Relaxed structures from a DFT study of Y on C's site in SiC (P63mc)

They can include metastable forms and reference structures, such as a clean host or a free molecule. Learned potentials proposed many of the starting structures, and made any amorphous part.

A periodic cell (C47Si48Y, charge -1), relaxed in r2SCAN:
96
Lattice="0 0 10.0772 9.2335 5.3309 0 0 10.6619 0" pbc="T T T"
Si 3.084 5.346 0.013
Si 6.147 10.676 0.011
C 4.545 2.626 1.841
C 6.116 5.366 1.816
C 4.697 7.96 1.836
C 3.102 10.705 1.817
C 1.539 2.7 1.876
C 3.073 5.329 1.89
C 1.555 7.9 1.866
C 7.692 8.025 1.872
C 9.23 10.635 1.879
C 6.146 10.661 1.886
C 7.686 13.239 1.866
Y 0.016 9.757 2.077
Si 3.032 1.771 2.486
Si 1.546 4.449 2.507
Si 4.591 4.399 2.508
Si 0.002 7.024 2.536
Si 3.149 7.112 2.538
Si 6.199 7.098 2.482
Si 9.23 7.115 2.528
Si 4.633 9.727 2.511
Si 7.675 9.775 2.505
Si 6.085 12.447 2.539
Si 6.87 4.006 2.812
Si 2.377 9.328 2.821
C 3.062 1.783 4.396
C 7.683 4.438 4.425
C 1.534 4.465 4.402
C 4.585 4.453 4.42
C -0.001 7.113 4.426
C 3.088 7.093 4.442
C 6.171 7.111 4.394
C 1.549 9.769 4.424
C 4.649 9.786 4.423
C 7.694 9.796 4.401
C 6.144 12.425 4.441
C 0 1.857 4.459
Si -0.001 0.064 4.986
Si 1.535 2.703 5.029
Si 4.604 2.673 5.032
Si -0.001 5.329 5.038
Si 4.631 8.003 5.031
Si 7.699 8.032 5.029
Si 3.064 5.332 5.055
Si 6.125 5.351 5.051
Si 1.546 7.978 5.077
Si 3.11 10.685 5.051
Si 6.169 10.665 5.055
Si 7.687 13.312 5.077
C 0.001 0.016 6.887
C 1.549 2.703 6.904
C 4.612 2.678 6.922
C 0 5.345 6.926
C 3.069 5.343 6.935
C 6.139 5.34 6.914
C 1.539 8.004 6.947
C 4.624 8.01 6.921
C 7.686 8.033 6.903
C 3.095 10.672 6.913
C 6.167 10.676 6.935
C 7.698 13.335 6.948
Si 1.562 0.928 7.491
Si 0.001 3.567 7.547
Si 7.674 6.258 7.491
Si 3.079 3.574 7.561
Si 6.15 3.565 7.554
Si 1.538 6.224 7.57
Si 4.605 6.235 7.554
Si 0.003 8.91 7.562
Si 3.087 8.896 7.554
Si 6.159 8.905 7.559
Si 4.631 11.565 7.554
Si 7.699 11.555 7.57
C 1.596 0.961 9.343
C 7.639 6.29 9.345
C 0.002 3.568 9.44
C 3.08 3.585 9.442
C 6.151 3.564 9.445
C 4.61 6.233 9.431
C 3.087 8.897 9.445
C 6.157 8.916 9.439
C 4.625 11.563 9.43
C 1.536 6.225 9.453
C 0.004 8.924 9.46
C 7.699 11.557 9.453
Si 0 0.184 9.874
Si 6.157 5.353 10.041
Si 3.075 10.687 10.042
Si 1.55 2.694 10.072
Si 4.593 2.667 10.067
Si 1.554 7.997 10.059
Si 4.642 8 10.065
Si 7.684 8.025 10.07
Si 9.232 10.668 10.076
Si 7.684 13.329 10.058

A periodic cell (C47Si48Y, charge +1), relaxed in r2SCAN:
96
Lattice="0 0 10.0772 9.2335 5.3309 0 0 10.6619 0" pbc="T T T"
Si 1.545 2.693 0.027
Si 0.016 5.342 0.029
Si 3.077 5.337 0.032
Si 1.56 8.001 0.032
Si 4.624 8.007 0.03
Si 3.079 10.655 0.034
Si 6.162 10.667 0.03
Si 4.614 13.315 0.022
Si 7.682 13.338 0.006
Y 8.654 5.322 1.164
C 1.607 2.725 1.91
C 0.019 5.326 1.906
C 3.113 5.335 1.904
C 6.161 5.306 1.913
C 1.584 7.93 1.91
C 4.644 7.996 1.908
C 7.728 7.954 1.889
C 6.184 10.635 1.902
C 3.113 10.66 1.91
C 4.642 13.311 1.901
C 7.706 13.331 1.912
Si 4.613 4.422 2.521
Si 1.577 4.473 2.528
Si 0.027 7.103 2.538
Si 3.108 7.093 2.528
Si 6.171 7.1 2.544
Si 7.723 9.747 2.514
Si 1.522 9.754 2.53
Si 4.634 9.773 2.527
Si 3.101 12.431 2.528
Si 6.164 12.406 2.522
Si 0.12 1.873 2.688
Si 7.444 14.921 2.902
C 4.601 4.433 4.418
C 1.546 4.458 4.423
C 3.094 7.104 4.422
C 6.169 7.098 4.438
C 4.627 9.766 4.42
C 7.699 9.78 4.407
C 3.079 12.435 4.427
C 6.154 12.424 4.422
C 9.232 12.445 4.436
C 1.552 9.763 4.464
C 0.016 1.823 4.551
C 7.634 15.065 4.683
Si 0.004 5.331 5.044
Si 3.078 5.337 5.049
Si 1.56 7.989 5.034
Si 4.621 7.997 5.047
Si 0.014 10.663 5.019
Si 3.094 10.652 5.029
Si 6.16 10.652 5.044
Si 4.617 13.32 5.044
Si 1.569 2.702 5.065
Si 6.087 5.334 5.099
Si 7.693 8.032 5.052
Si 7.678 13.261 5.115
C 1.572 2.72 6.935
C 0.003 5.331 6.938
C 3.08 5.336 6.94
C 6.095 5.332 6.948
C 1.57 7.967 6.918
C 4.617 8.002 6.941
C 7.681 8.048 6.918
C 3.129 10.656 6.916
C 6.163 10.663 6.939
C 4.624 13.327 6.935
C 0.016 10.668 7.034
C 7.679 13.28 6.971
Si 1.704 0.984 7.491
Si 7.561 6.305 7.46
Si 0.016 8.736 7.504
Si 0.009 3.568 7.572
Si 3.111 3.58 7.589
Si 1.548 6.201 7.58
Si 4.585 6.239 7.591
Si 3.088 8.885 7.575
Si 6.14 8.905 7.578
Si 7.697 11.516 7.601
Si 4.647 11.557 7.581
Si 6.146 14.208 7.574
Si 0.036 0.041 8.938
C 7.629 6.269 9.301
C 1.582 0.928 9.403
C 0.017 8.876 9.395
C 0.009 3.565 9.463
C 3.091 3.564 9.475
C 6.146 3.551 9.457
C 1.547 6.227 9.468
C 4.605 6.234 9.478
C 3.084 8.892 9.468
C 6.157 8.898 9.468
C 4.622 11.546 9.471
C 7.707 11.555 9.489
Si 6.113 5.316 10.059
Si 7.699 8.025 10.064

A periodic cell (C47Si48Y, charge +1, atomic moments summing to 1.1 μB), relaxed in r2SCAN:
96
Lattice="0 0 10.0772 9.2335 5.3309 0 0 10.6619 0" pbc="T T T"
C 1.532 7.915 1.833
C 7.618 8.036 1.832
C 1.583 2.713 1.887
C 4.631 2.675 1.873
C 3.081 5.311 1.872
C 6.114 5.323 1.863
C 4.651 7.962 1.854
C 3.145 10.676 1.888
C 6.14 10.678 1.873
C 9.223 10.71 1.855
C 7.666 13.296 1.863
Y 0.748 11.089 2.23
Si 3.15 1.819 2.547
Si 4.602 4.435 2.51
Si 7.619 4.399 2.47
Si 1.53 4.503 2.529
Si 3.12 7.048 2.501
Si 6.16 7.081 2.5
Si 4.668 9.738 2.528
Si 7.665 9.841 2.501
Si 6.14 12.432 2.51
Si 9.212 12.457 2.501
Si 9.165 8.03 2.806
Si 2.309 9.251 2.81
C 3.069 1.772 4.428
C 1.535 4.448 4.428
C 4.598 4.43 4.401
C 7.653 4.419 4.407
C 3.073 7.078 4.408
C 6.148 7.094 4.398
C 9.227 7.125 4.42
C 1.551 9.759 4.421
C 4.619 9.768 4.428
C 7.666 9.785 4.408
C 6.135 12.431 4.401
C 9.217 12.44 4.398
Si 4.617 2.666 5.044
Si 6.131 5.316 5.021
Si 9.185 5.303 5.017
Si 4.61 7.981 5.035
Si 9.217 10.664 5.035
Si 7.668 13.314 5.021
Si 1.554 2.677 5.083
Si 3.077 5.313 5.055
Si 1.523 7.946 5.061
Si 7.644 8.008 5.06
Si 3.095 10.67 5.084
Si 6.139 10.671 5.055
C 4.601 2.657 6.924
C 3.064 5.313 6.932
C 6.127 5.317 6.9
C 9.212 5.319 6.898
C 1.53 7.976 6.922
C 4.6 7.984 6.919
C 7.672 7.999 6.921
C 6.132 10.66 6.932
C 9.214 10.654 6.919
C 7.668 13.31 6.901
C 1.525 2.655 6.952
C 3.061 10.655 6.952
Si 6.141 3.546 7.544
Si 4.598 6.207 7.55
Si 7.65 6.216 7.51
Si 7.674 11.54 7.55
Si 9.208 14.179 7.51
Si 1.511 0.873 7.56
Si 3.07 3.544 7.566
Si 1.525 6.197 7.553
Si 3.066 8.869 7.555
Si 6.129 8.884 7.553
Si 9.214 8.883 7.555
Si 4.604 11.55 7.566
C 6.137 3.544 9.438
C 1.524 6.202 9.436
C 4.583 6.205 9.435
C 7.616 6.227 9.383
C 3.063 8.87 9.448
C 6.132 8.883 9.435
C 9.213 8.881 9.449
C 7.665 11.53 9.435
C 9.199 14.145 9.383
C 1.488 0.859 9.487
C 3.061 3.538 9.453
C 4.594 11.546 9.453
Si 9.084 5.246 9.909
Si 1.52 7.977 10.044
Si 7.667 7.992 10.044
Si 1.514 2.671 10.062
Si 4.601 2.658 10.067
Si 3.057 5.318 10.068
Si 6.11 5.322 10.057
Si 4.611 7.974 10.06
Si 3.07 10.638 10.062
Si 6.134 10.652 10.068
Si 9.212 10.669 10.061
Si 7.663 13.293 10.057

A periodic cell (C47Si48Y, charge +3), relaxed in r2SCAN:
96
Lattice="0 0 10.0772 9.2335 5.3309 0 0 10.6619 0" pbc="T T T"
Si 1.542 2.687 0.018
Si 4.609 2.661 0.018
Si 0.011 5.336 0.024
Si 3.067 5.343 0.023
Si 4.627 8.003 0.023
Si 6.16 10.646 0.023
Si 3.097 10.655 0.018
Y 8.734 15.703 1.086
C 1.597 2.702 1.911
C 4.638 2.678 1.898
C 0.018 5.345 1.905
C 6.165 5.316 1.905
C 3.069 5.377 1.899
C 7.763 7.892 1.893
C 4.637 8.005 1.905
C 1.483 8.109 1.895
C 6.188 10.629 1.899
C 3.135 10.694 1.911
C 7.686 13.341 1.905
Si 3.124 1.805 2.543
Si 1.559 4.481 2.539
Si 4.594 4.454 2.524
Si 3.082 7.154 2.531
Si 4.659 9.772 2.538
Si 7.737 9.752 2.531
Si 6.153 12.413 2.524
Si 6.167 7.094 2.551
Si 9.227 12.455 2.552
Si 0.143 1.843 2.672
Si 1.667 9.863 2.676
Si 7.397 14.93 2.907
C 3.088 1.783 4.433
C 4.601 4.445 4.418
C 1.541 4.454 4.425
C 3.081 7.117 4.414
C 6.161 7.099 4.438
C 4.628 9.769 4.424
C 7.704 9.771 4.413
C 6.15 12.423 4.418
C 9.228 12.448 4.439
C 0.02 1.792 4.513
C 1.562 9.783 4.515
C 7.635 4.408 4.675
Si 3.073 5.342 5.048
Si 1.554 7.978 5.049
Si 7.686 8.018 5.048
Si 6.162 10.651 5.048
Si 0.002 0.001 5.064
Si 1.575 2.697 5.063
Si 4.623 2.669 5.05
Si 0.004 5.329 5.051
Si 6.083 5.343 5.109
Si 4.617 8.001 5.051
Si 3.124 10.677 5.064
Si 7.668 13.258 5.109
C 1.568 2.717 6.932
C 4.624 2.669 6.938
C 0.004 5.328 6.94
C 3.076 5.34 6.939
C 1.57 7.97 6.918
C 4.616 8.001 6.94
C 7.688 8.036 6.918
C 3.137 10.661 6.932
C 6.163 10.656 6.939
C 0.014 0.008 7.018
C 6.095 5.333 6.957
C 7.666 13.274 6.958
Si 1.716 0.99 7.491
Si 7.553 6.304 7.476
Si 0.003 8.719 7.477
Si 6.144 3.547 7.571
Si 0.009 3.565 7.571
Si 3.109 3.583 7.584
Si 1.544 6.201 7.577
Si 4.58 6.24 7.589
Si 3.092 8.886 7.572
Si 6.143 8.898 7.576
Si 7.694 11.508 7.59
Si 4.658 11.562 7.584
Si 0.052 0.03 8.886
C 7.663 6.235 9.344
C 9.231 14.181 9.344
C 1.575 0.909 9.417
C 6.146 3.548 9.455
C 0.012 3.558 9.464
C 3.083 3.564 9.475
C 1.538 6.235 9.472
C 4.602 6.233 9.478
C 3.087 8.893 9.465
C 6.169 8.876 9.471
C 4.628 11.549 9.475
C 7.699 11.53 9.479
Si 6.104 5.313 10.053
Si 1.555 8.013 10.066
Si 7.717 8.002 10.066
Si 7.653 13.291 10.053

A periodic cell (C47Si48Y, charge +3, atomic moments summing to 1.2 μB), relaxed in r2SCAN:
96
Lattice="0 0 10.0772 9.2335 5.3309 0 0 10.6619 0" pbc="T T T"
Si 1.549 2.691 0.018
Si 0.015 5.338 0.022
Si 3.07 5.342 0.016
Si 1.571 8.005 0.015
Si 4.63 8.007 0.022
Si 7.719 8.021 0.01
Si 3.103 10.657 0.019
Si 6.162 10.65 0.016
Si 4.607 13.32 0.008
Y 8.618 5.017 1.31
C 1.592 2.711 1.902
C 0.011 5.345 1.902
C 6.146 5.333 1.881
C 3.071 5.358 1.893
C 1.546 8.016 1.906
C 4.637 7.997 1.902
C 7.722 7.978 1.904
C 6.175 10.638 1.892
C 3.137 10.682 1.902
C 4.619 13.325 1.886
C 7.697 13.321 1.882
Si 4.554 4.439 2.525
Si 1.552 4.477 2.533
Si 0.019 7.114 2.549
Si 3.096 7.121 2.533
Si 4.649 9.766 2.532
Si 7.718 9.777 2.531
Si 3.098 12.449 2.535
Si 6.126 12.384 2.524
Si 0.097 1.877 2.635
Si 6.169 7.119 2.55
Si 1.658 9.798 2.622
Si 6.974 14.685 2.942
C 3.091 1.784 4.426
C 1.552 4.461 4.419
C 4.616 4.452 4.425
C 0.013 7.118 4.436
C 3.095 7.118 4.42
C 6.172 7.113 4.436
C 4.639 9.775 4.419
C 7.712 9.782 4.418
C 6.165 12.433 4.425
C 0.025 1.81 4.506
C 1.577 9.778 4.499
C 7.684 4.437 4.556
Si 0.033 0.018 5.031
Si 0.015 5.332 5.05
Si 4.626 8.009 5.05
Si 1.577 2.704 5.054
Si 4.623 2.668 5.052
Si 3.077 5.351 5.053
Si 6.114 5.367 5.101
Si 1.568 7.987 5.05
Si 7.701 8.027 5.052
Si 3.128 10.674 5.051
Si 6.173 10.65 5.052
Si 7.707 13.273 5.102
C 1.572 2.716 6.926
C 4.63 2.672 6.938
C 0.014 5.333 6.938
C 3.086 5.344 6.939
C 1.572 7.98 6.929
C 4.626 8.008 6.938
C 7.697 8.033 6.929
C 3.137 10.664 6.924
C 6.172 10.662 6.938
C 0.018 0.009 7.041
C 6.121 5.337 6.953
C 7.684 13.295 6.954
Si 1.711 0.988 7.49
Si 7.584 6.3 7.495
Si 0.015 8.747 7.499
Si 0.018 3.569 7.571
Si 3.11 3.585 7.576
Si 1.552 6.208 7.576
Si 4.591 6.246 7.575
Si 3.1 8.892 7.572
Si 6.153 8.901 7.576
Si 7.705 11.515 7.576
Si 4.659 11.56 7.575
Si 6.152 14.213 7.564
Si 0.072 10.702 8.967
C 1.595 0.922 9.417
C 7.689 6.228 9.399
C 0.006 8.879 9.407
C 0.017 3.56 9.464
C 3.089 3.569 9.466
C 6.152 3.551 9.451
C 1.542 6.234 9.467
C 4.603 6.239 9.463
C 3.091 8.896 9.464
C 6.17 8.88 9.467
C 7.705 11.531 9.465
C 4.634 11.55 9.465
Si 6.094 5.32 10.031
Si 7.659 13.286 10.037

A periodic cell (C47Si48Y, atomic moments summing to 0.5 μB), relaxed in r2SCAN:
96
Lattice="0 0 10.0772 9.2335 5.3309 0 0 10.6619 0" pbc="T T T"
C 6.085 5.367 1.825
C 3.132 10.695 1.83
C 4.562 13.292 1.85
C 1.543 2.69 1.875
C 3.06 5.317 1.877
C 1.572 7.902 1.879
C 4.667 7.972 1.854
C 7.687 8.023 1.873
C 9.231 10.636 1.877
C 6.168 10.661 1.875
C 7.674 13.247 1.877
Y 0.013 9.765 2.118
Si 3.039 1.773 2.497
Si 1.536 4.437 2.509
Si 4.563 4.412 2.5
Si 0.002 7.021 2.546
Si 3.14 7.064 2.528
Si 6.189 7.105 2.495
Si 9.227 7.12 2.536
Si 4.68 9.753 2.499
Si 7.689 9.769 2.509
Si 6.094 12.422 2.529
Si 6.88 4.031 2.799
Si 2.363 9.348 2.808
C 3.064 1.787 4.4
C 7.68 4.437 4.415
C 1.536 4.466 4.402
C 4.592 4.457 4.409
C 0 7.111 4.429
C 3.088 7.103 4.428
C 6.17 7.117 4.398
C 1.557 9.768 4.416
C 4.64 9.786 4.409
C 7.693 9.796 4.401
C 6.146 12.434 4.43
C 0 1.861 4.464
Si 0.001 0.069 4.988
Si 1.534 2.704 5.037
Si 4.606 2.676 5.033
Si -0.001 5.327 5.042
Si 4.632 8.004 5.033
Si 7.7 8.034 5.036
Si 3.063 5.336 5.051
Si 6.124 5.36 5.053
Si 1.542 7.978 5.077
Si 3.111 10.694 5.055
Si 6.169 10.668 5.05
Si 7.691 13.311 5.076
C 0 0.014 6.886
C 1.548 2.701 6.91
C 4.613 2.68 6.919
C -0.001 5.343 6.926
C 3.07 5.345 6.93
C 6.139 5.34 6.913
C 1.54 8.005 6.944
C 4.622 8.011 6.919
C 7.686 8.031 6.908
C 3.093 10.671 6.914
C 6.162 10.675 6.93
C 7.696 13.336 6.945
Si 1.56 0.925 7.498
Si 0.001 3.565 7.55
Si 7.676 6.256 7.497
Si 3.078 3.572 7.558
Si 6.149 3.566 7.553
Si 1.536 6.224 7.565
Si 4.606 6.236 7.551
Si 0.002 8.908 7.559
Si 3.087 8.896 7.552
Si 6.157 8.903 7.558
Si 4.629 11.567 7.551
Si 7.699 11.556 7.565
C 1.595 0.952 9.356
C 0.001 3.566 9.443
C 3.082 3.581 9.441
C 6.151 3.565 9.446
C 4.607 6.234 9.432
C 7.64 6.283 9.355
C 3.085 8.896 9.445
C 6.154 8.912 9.441
C 4.626 11.563 9.431
C 7.7 11.558 9.45
C 1.536 6.225 9.45
C 0.005 8.917 9.463
Si -0.001 0.169 9.889
Si 6.152 5.352 10.039
Si 3.079 10.682 10.039
Si 1.55 2.69 10.069
Si 4.598 2.669 10.063
Si 3.08 5.342 10.074
Si 1.555 7.996 10.055
Si 4.635 8.001 10.063
Si 7.684 8.021 10.069
Si 6.153 10.675 10.073
Si 9.232 10.666 10.071
Si 7.683 13.33 10.055

A periodic cell (C47Si48Y, charge +2, atomic moments summing to 0.7 μB), relaxed in r2SCAN:
96
Lattice="0 0 10.0772 9.2335 5.3309 0 0 10.6619 0" pbc="T T T"
Si 1.542 2.685 0.024
Si 4.61 2.661 0.021
Si 0.012 5.336 0.027
Si 3.074 5.338 0.027
Si 1.564 7.999 0.004
Si 4.627 8.004 0.027
Si 7.709 8.017 0.002
Si 3.096 10.655 0.024
Si 6.159 10.655 0.027
Y 8.754 5.06 1.107
C 1.589 2.71 1.909
C 4.633 2.674 1.9
C 0.013 5.343 1.906
C 6.16 5.322 1.908
C 3.082 5.355 1.901
C 1.535 8.023 1.901
C 4.635 8.001 1.906
C 7.717 7.977 1.9
C 3.14 10.682 1.909
C 6.178 10.652 1.901
C 7.69 13.336 1.909
Si 3.105 1.793 2.535
Si 4.596 4.446 2.527
Si 1.557 4.473 2.534
Si 0.009 7.117 2.547
Si 3.09 7.124 2.528
Si 6.169 7.11 2.547
Si 4.652 9.773 2.534
Si 7.715 9.774 2.528
Si 6.149 12.419 2.527
Si 0.087 1.845 2.635
Si 1.639 9.813 2.634
Si 7.406 14.936 2.902
C 3.084 1.78 4.429
C 4.603 4.443 4.424
C 1.541 4.456 4.424
C 3.086 7.11 4.417
C 6.162 7.1 4.439
C 4.63 9.768 4.424
C 7.701 9.779 4.417
C 6.149 12.426 4.424
C 9.23 12.449 4.439
C 0.013 1.8 4.508
C 1.565 9.773 4.508
C 7.636 4.409 4.672
Si 0.009 0.005 5.045
Si 0.004 5.33 5.05
Si 3.073 5.34 5.049
Si 1.559 7.981 5.045
Si 4.619 7.999 5.05
Si 7.691 8.022 5.045
Si 6.161 10.653 5.049
Si 1.564 2.696 5.053
Si 4.618 2.666 5.051
Si 6.089 5.343 5.109
Si 3.116 10.668 5.052
Si 7.671 13.263 5.11
C 1.567 2.712 6.927
C 4.624 2.669 6.94
C 0.005 5.328 6.941
C 3.08 5.338 6.941
C 1.571 7.968 6.918
C 4.617 8.002 6.941
C 7.686 8.039 6.918
C 3.132 10.662 6.927
C 6.164 10.66 6.941
C 0.012 0.007 7.032
C 6.1 5.336 6.959
C 7.671 13.276 6.959
Si 1.708 0.986 7.492
Si 7.559 6.308 7.481
Si 0.009 8.723 7.483
Si 6.147 3.549 7.573
Si 0.01 3.564 7.571
Si 3.106 3.581 7.582
Si 1.547 6.2 7.577
Si 4.584 6.24 7.59
Si 3.092 8.887 7.571
Si 6.143 8.901 7.576
Si 7.697 11.511 7.591
Si 4.654 11.56 7.582
Si 0.053 0.031 8.922
C 7.66 6.251 9.344
C 0.011 8.841 9.346
C 1.586 0.916 9.41
C 6.149 3.55 9.457
C 0.011 3.56 9.464
C 3.085 3.563 9.472
C 1.543 6.225 9.469
C 4.606 6.232 9.478
C 3.088 8.891 9.464
C 6.163 8.886 9.468
C 7.7 11.534 9.479
C 4.628 11.552 9.472
Si 6.115 5.318 10.059
Si 7.664 13.299 10.06

A periodic cell (C47Si48Y, charge +5), relaxed in r2SCAN:
96
Lattice="0 0 10.0772 9.2335 5.3309 0 0 10.6619 0" pbc="T T T"
Si 1.549 2.69 0.008
Si 0.015 5.337 0.014
Si 4.629 8.006 0.014
Si 3.104 10.659 0.008
Y 8.542 4.932 1.316
C 1.607 2.709 1.899
C 4.635 2.676 1.888
C 6.132 5.3 1.899
C 0.007 5.352 1.898
C 3.033 5.393 1.877
C 7.761 7.888 1.899
C 4.638 7.992 1.898
C 1.478 8.109 1.9
C 6.186 10.59 1.877
C 3.149 10.7 1.899
C 7.655 13.322 1.899
Si 3.114 1.799 2.549
Si 1.54 4.486 2.536
Si 4.496 4.464 2.497
Si 3.083 7.161 2.537
Si 7.744 9.749 2.537
Si 4.655 9.753 2.536
Si 6.113 12.323 2.497
Si 6.163 7.095 2.564
Si 9.225 12.451 2.564
Si 0.155 1.88 2.667
Si 1.707 9.855 2.667
Si 6.844 3.952 3.008
C 3.101 1.791 4.432
C 4.663 4.441 4.395
C 1.567 4.462 4.417
C 0.021 7.119 4.441
C 3.098 7.131 4.416
C 6.176 7.121 4.442
C 4.647 9.788 4.417
C 7.724 9.78 4.416
C 6.177 12.479 4.395
C 0.038 1.806 4.509
C 7.69 4.44 4.522
C 1.583 9.791 4.51
Si 0.036 0.021 5.045
Si 3.087 5.362 5.043
Si 6.187 10.653 5.043
Si 1.592 2.709 5.069
Si 4.622 2.669 5.063
Si 0.028 5.331 5.057
Si 6.131 5.391 5.112
Si 1.571 7.99 5.06
Si 4.631 8.02 5.057
Si 7.705 8.027 5.061
Si 3.142 10.687 5.069
Si 7.734 13.276 5.112
C 1.577 2.719 6.933
C 4.634 2.675 6.937
C 0.018 5.334 6.939
C 3.096 5.345 6.926
C 1.572 7.987 6.934
C 4.628 8.01 6.939
C 7.703 8.029 6.934
C 3.143 10.667 6.933
C 6.178 10.67 6.926
C 0.019 0.011 7.037
C 6.127 5.336 6.953
C 7.685 13.299 6.953
Si 1.714 0.989 7.49
Si 7.587 6.296 7.499
Si 0.013 8.752 7.5
Si 0.022 3.571 7.573
Si 3.114 3.588 7.574
Si 6.152 3.551 7.558
Si 1.554 6.212 7.568
Si 4.594 6.249 7.57
Si 3.103 8.895 7.573
Si 6.157 8.901 7.568
Si 7.71 11.515 7.57
Si 4.664 11.563 7.574
Si 0.071 0.041 8.962
C 1.588 0.917 9.421
C 6.145 3.548 9.446
C 7.689 6.206 9.422
C 9.219 14.217 9.422
C 0.018 3.557 9.466
C 3.087 3.572 9.468
C 1.534 6.245 9.464
C 4.599 6.239 9.46
C 3.089 8.898 9.466
C 6.176 8.867 9.463
C 4.637 11.548 9.467
C 7.703 11.524 9.46
Si 6.075 5.308 10.022
Si 7.634 13.268 10.022
Si 4.606 2.659 10.07
Si 3.058 5.352 10.073
Si 1.561 8.021 10.076
Si 7.727 8.003 10.076
Si 6.164 10.633 10.072

A periodic cell (C47Si48Y, charge +4, atomic moments summing to 0.6 μB), relaxed in r2SCAN:
96
Lattice="0 0 10.0772 9.2335 5.3309 0 0 10.6619 0" pbc="T T T"
Si 1.55 2.691 0.011
Si 4.605 2.659 0.004
Si 0.014 5.337 0.019
Si 3.063 5.349 0.011
Si 4.628 8.006 0.018
Si 6.163 10.639 0.01
Si 3.106 10.659 0.011
Y 8.576 15.612 1.274
C 1.602 2.707 1.901
C 4.625 2.67 1.883
C 0.014 5.349 1.901
C 6.142 5.327 1.876
C 3.053 5.381 1.889
C 7.762 7.902 1.899
C 4.64 8 1.9
C 1.492 8.104 1.9
C 6.186 10.614 1.889
C 3.144 10.697 1.901
C 7.684 13.317 1.877
Si 3.118 1.801 2.542
Si 1.551 4.486 2.538
Si 4.544 4.451 2.52
Si 3.09 7.151 2.539
Si 4.66 9.763 2.538
Si 7.739 9.761 2.539
Si 6.127 12.372 2.521
Si 0.001 7.121 2.557
Si 6.167 7.102 2.557
Si 0.148 1.882 2.668
Si 1.706 9.848 2.67
Si 6.96 4.018 2.948
C 3.096 1.788 4.429
C 1.555 4.46 4.42
C 4.62 4.454 4.42
C 0.011 7.118 4.438
C 3.09 7.125 4.419
C 6.17 7.113 4.438
C 4.64 9.778 4.42
C 7.716 9.776 4.419
C 6.167 12.435 4.42
C 0.033 1.803 4.51
C 1.577 9.789 4.51
C 7.684 4.436 4.554
Si 0.027 0.016 5.049
Si 1.588 2.707 5.064
Si 4.627 2.671 5.054
Si 0.019 5.33 5.054
Si 3.078 5.353 5.053
Si 6.113 5.37 5.105
Si 1.564 7.986 5.056
Si 4.625 8.013 5.054
Si 7.698 8.023 5.056
Si 3.139 10.684 5.064
Si 6.175 10.65 5.053
Si 7.707 13.271 5.105
C 1.573 2.717 6.931
C 4.629 2.672 6.937
C 0.013 5.332 6.939
C 3.084 5.347 6.938
C 1.569 7.983 6.93
C 4.624 8.007 6.939
C 7.699 8.029 6.93
C 3.139 10.666 6.93
C 6.172 10.659 6.938
C 0.016 0.009 7.033
C 6.119 5.335 6.953
C 7.68 13.293 6.954
Si 1.713 0.989 7.49
Si 7.581 6.295 7.492
Si 0.009 8.748 7.492
Si 6.149 3.55 7.559
Si 0.018 3.569 7.57
Si 3.111 3.588 7.576
Si 1.549 6.21 7.574
Si 4.589 6.246 7.573
Si 3.1 8.893 7.57
Si 6.153 8.897 7.574
Si 7.704 11.512 7.573
Si 4.663 11.562 7.576
Si 0.072 0.041 8.952
C 1.59 0.918 9.419
C 6.147 3.549 9.446
C 7.689 6.215 9.4
C 9.227 14.212 9.399
C 0.018 3.558 9.464
C 3.086 3.572 9.467
C 1.535 6.243 9.469
C 4.598 6.24 9.461
C 3.091 8.898 9.463
C 6.174 8.869 9.469
C 4.637 11.548 9.467
C 7.703 11.523 9.462
Si 6.082 5.315 10.022
Si 7.643 13.271 10.022
Si 1.563 8.02 10.074
Si 7.727 8.006 10.074

A periodic cell (C47Si48Y, charge -1), relaxed in r2SCAN:
96
Lattice="0 0 10.0772 9.2335 5.3309 0 0 10.6619 0" pbc="T T T"
Si 4.627 2.676 0.018
Si 0.003 5.335 0.008
Si 3.088 5.344 0.02
Si 1.543 7.991 0.003
Si 4.614 8.01 0.011
Si 6.156 10.671 0.013
Si 7.698 13.326 0.004
Si 9.22 7.152 1.554
C 0.011 10.605 1.834
C 1.597 2.705 1.903
C 4.626 2.671 1.903
C 0 5.322 1.895
C 3.088 5.345 1.903
C 6.155 5.337 1.888
C 1.542 7.976 1.89
C 4.61 8.006 1.895
C 7.624 8.028 1.889
C 3.094 10.665 1.883
C 6.159 10.671 1.899
C 7.694 13.315 1.892
Si 4.617 4.448 2.531
Si 1.55 4.467 2.544
Si 3.084 7.113 2.542
Si 6.131 7.113 2.543
Si 1.575 9.737 2.484
Si 4.628 9.778 2.526
Si 7.69 9.78 2.544
Si 3.092 12.441 2.533
Si 6.155 12.441 2.539
Si 9.23 12.427 2.523
Si 7.682 15.087 2.491
Y 0.251 1.124 3.94
C 3.072 1.787 4.425
C 4.621 4.451 4.42
C 7.674 4.48 4.381
C 1.583 4.572 4.427
C 3.086 7.141 4.429
C 6.094 7.125 4.424
C 1.585 9.745 4.391
C 4.623 9.796 4.417
C 7.683 9.808 4.427
C 9.223 12.418 4.396
C 6.148 12.457 4.428
Si 4.611 2.681 5.049
Si 6.149 5.361 5.038
Si 4.606 8.024 5.046
Si 3.097 10.672 5.048
Si 6.159 10.685 5.045
Si 9.227 10.676 5.04
Si 3.114 5.387 5.051
Si 1.518 7.958 5.079
Si 7.672 8.019 5.089
Si 7.712 13.313 5.074
Si 1.625 2.87 5.166
Si 9.23 15.129 5.426
C 4.62 2.675 6.936
C 0.003 5.346 6.925
C 3.1 5.344 6.939
C 6.16 5.335 6.917
C 4.621 8.012 6.932
C 3.083 10.665 6.921
C 6.151 10.671 6.931
C 0.012 0.036 7.03
C 1.582 2.723 7.022
C 1.579 7.963 6.974
C 7.673 8.029 6.979
C 7.659 13.302 6.972
Si 7.681 6.244 7.548
Si 1.572 0.92 7.556
Si 3.116 3.586 7.597
Si 6.156 3.555 7.572
Si 1.559 6.206 7.583
Si 4.627 6.24 7.563
Si 0.006 8.83 7.583
Si 3.088 8.882 7.574
Si 6.143 8.906 7.57
Si 9.231 8.909 7.565
Si 7.686 11.544 7.578
Si 4.623 11.563 7.563
C 7.655 6.211 9.413
C 9.231 8.931 9.431
C 1.591 11.55 9.421
C 3.117 3.583 9.473
C 6.161 3.563 9.466
C 1.546 6.212 9.473
C 4.619 6.238 9.459
C 0.006 8.858 9.466
C 3.079 8.893 9.465
C 6.126 8.913 9.45
C 7.697 11.548 9.47
C 4.627 11.566 9.459
Si 0.007 0.022 10.005
Si 1.544 2.678 10.04
Si 7.684 8.005 10.028
Si 6.149 5.34 10.071
Si 3.094 10.669 10.069
